Relaxed surfaces of Sc4SeS3 (Cmmm)

Miller indices refer to the conventional cell with roughly a = 7.5 Å, b = 10.6 Å, c = 3.7 Å. A slab's termination, or an adsorbate's site, needn't be the most stable one. Unless it was free, the lattice is the bulk crystal's, which may come from another functional.

A (010) slab (9 S, 12 Sc and 3 Se atoms), relaxed in r2SCAN with the first 8 atoms held:
24
Lattice="3.724 0 0 0 7.4796 0 0 0 28.2083" pbc="T T F"
Sc 1.862 3.74 12.724
S 0 1.87 12.847
S 0 5.61 12.847
Sc 1.862 0 12.969
S 1.862 0 15.484
Sc 0 1.707 15.484
Se 1.862 3.74 15.484
Sc 0 5.772 15.484
S 0 1.863 7.438
S 0 5.616 7.438
Sc 1.862 0 7.709
Sc 1.862 3.74 7.787
Sc 0 2.023 10.157
S 1.862 3.74 10.232
Sc 0 5.456 10.157
Se 1.862 0 10.272
S 0 1.865 18.046
S 0 5.614 18.046
Sc 1.862 0 18.073
Sc 1.862 3.74 18.26
Sc 0 1.995 20.511
Sc 0 5.484 20.511
S 1.862 3.74 20.919
Se 1.862 0 20.957

A (201) slab (12 S, 16 Sc and 4 Se atoms), relaxed in r2SCAN:
32
Lattice="7.4615 0 0 0.0045 7.4615 0 0 0 23.0456" pbc="T T F"
S 2.785 2.784 7.321
Se 6.518 6.514 7.32
S 6.506 2.786 7.472
S 2.789 6.505 7.472
Sc 4.574 4.571 7.695
Sc 0.993 0.992 7.784
Sc 4.567 0.987 7.776
Sc 0.989 4.567 7.776
Sc 2.719 2.717 9.96
Sc 6.608 2.714 10.138
Sc 2.718 6.606 10.138
Sc 6.605 6.601 10.188
S 0.931 0.931 10.28
S 4.658 0.927 10.263
S 0.93 4.657 10.263
Se 4.657 4.655 10.282
Se 2.809 2.807 12.763
S 6.536 2.804 12.783
S 2.808 6.534 12.783
S 6.535 6.531 12.766
Sc 0.861 0.86 12.858
Sc 4.748 0.855 12.907
Sc 0.858 4.748 12.907
Sc 4.747 4.744 13.086
Sc 6.477 2.895 15.27
Sc 2.899 6.475 15.27
Sc 6.473 6.469 15.261
Sc 2.892 2.89 15.351
S 4.677 0.957 15.574
S 0.96 4.676 15.574
Se 0.948 0.947 15.726
S 4.681 4.678 15.725
